Relaxed crystal structures

BaTaO2N (Pmma), relaxed in PBE:
{"group": "Pmma", "cell": {"a": 5.855, "b": 4.091, "c": 5.891}, "sites": [["Ba", "2e", 0.25, 0, 0.2354], ["Ta", "2f", 0.25, 0.5, 0.7295], ["O", "2b", 0, 0.5, 0], ["O", "2e", 0.25, 0, 0.7576], ["N", "2d", 0, 0.5, 0.5]]}

Zn2TaN3 (Cmc21), relaxed in PBE:
{"group": "Cmc2_1", "cell": {"a": 9.888, "b": 5.779, "c": 5.431}, "sites": [["Zn", "8b", 0.1722, 0.3388, 0], ["Ta", "4a", 0, 0.1691, 0.4892], ["N", "8b", 0.1592, 0.3295, 0.3772], ["N", "4a", 0, 0.1529, 0.8558]]}

CsTaN2 (Pnma), relaxed in PBE:
{"group": "Pnma", "cell": {"a": 6.283, "b": 6.339, "c": 8.795}, "sites": [["Cs", "4c", 0.0429, 0.25, 0.3764], ["Ta", "4c", 0.0288, 0.25, 0.8741], ["N", "4a", 0, 0, 0], ["N", "4c", 0.31, 0.25, 0.7831]]}

KTaN2 (Pna21), relaxed in PBE:
{"group": "Pna2_1", "cell": {"a": 6.122, "b": 8.234, "c": 6.04}, "sites": [["K", "4a", 0.4436, 0.1231, 0.5], ["Ta", "4a", 0.0484, 0.1257, 0.0153], ["N", "4a", 0.0196, 0.0554, 0.3204], ["N", "4a", 0.3496, 0.1926, 0.9666]]}

Mg2TaN3 (Imm2), relaxed in PBE:
{"group": "Imm2", "cell": {"a": 3.093, "b": 9.359, "c": 4.413}, "sites": [["Ta", "2a", 0, 0, 0.045], ["Mg", "4d", 0, 0.3302, 0.0133], ["N", "2a", 0, 0, 0.488], ["N", "4d", 0, 0.3463, 0.5026]]}

Mg2TaN3 (Cc), relaxed in PBE:
{"group": "Cc", "cell": {"a": 5.431, "b": 9.283, "c": 5.388, "beta": 110.19}, "sites": [["Ta", "4a", 0.018, 0.084, 0.268], ["Mg", "4a", 0.0118, 0.4162, 0.2382], ["Mg", "4a", 0.0028, 0.7456, 0.2384], ["N", "4a", 0.2478, 0.246, 0.4798], ["N", "4a", 0.2713, 0.577, 0.4779], ["N", "4a", 0.7342, 0.5758, -0.0107]]}

LaTaON2 (Pna21), relaxed in PBE:
{"group": "Pna2_1", "cell": {"a": 5.727, "b": 5.729, "c": 8.224}, "sites": [["La", "4a", 0.0263, 1.0005, 0.255], ["Ta", "4a", -0.0064, 0.4859, -0.001], ["N", "4a", 0.4876, 0.0686, 0.2651], ["O", "4a", 0.2971, 0.7106, 0.0525], ["N", "4a", 0.7136, 0.2866, 0.9801]]}

Ca2TaN3 (Cc), relaxed in PBE:
{"group": "Cc", "cell": {"a": 5.894, "b": 10.357, "c": 5.74, "beta": 107.35}, "sites": [["Ta", "4a", 0.02, 0.0621, 0.262], ["Ca", "4a", 0.0052, 0.4085, 0.2083], ["Ca", "4a", -0.0072, 0.7427, 0.2067], ["N", "4a", 0.194, 0.2183, 0.4051], ["N", "4a", 0.2841, 0.5651, 0.4575], ["N", "4a", 0.715, 0.5698, -0.0365]]}

K3TaTe4 (Cmc21), relaxed in PBE:
{"group": "Cmc2_1", "cell": {"a": 11.949, "b": 12.773, "c": 8.604}, "sites": [["Ta", "4a", 0, 0.2434, 0], ["Te", "8b", 0.1794, 0.2229, 0.1744], ["Te", "4a", 0, 0.43, 0.8684], ["Te", "4a", 0, 0.0959, 0.7846], ["K", "4a", 0, 0.303, 0.4989], ["K", "8b", 0.2188, 0.9645, 1.0034]]}

Rb3TaTe4 (Cmc21), relaxed in PBE:
{"group": "Cmc2_1", "cell": {"a": 12.288, "b": 13.312, "c": 8.881}, "sites": [["Ta", "4a", 0, 0.2416, 0], ["Te", "8b", 0.1748, 0.2201, 0.1677], ["Te", "4a", 0, 0.422, 0.8776], ["Te", "4a", 0, 0.103, 0.7873], ["Rb", "4a", 0, 0.3091, 0.4966], ["Rb", "8b", 0.2152, 0.9603, 0.002]]}

Cs3TaS4 (Cmc21), relaxed in PBE:
{"group": "Cmc2_1", "cell": {"a": 11.688, "b": 12.714, "c": 8.346}, "sites": [["Ta", "4a", 0, 0.2363, 0], ["S", "8b", 0.1602, 0.2134, 0.1539], ["S", "4a", 0, 0.4044, 0.8988], ["S", "4a", 0, 0.116, 0.7948], ["Cs", "4a", 0, 0.3247, 0.4965], ["Cs", "8b", 0.209, 0.9487, -0.0015]]}
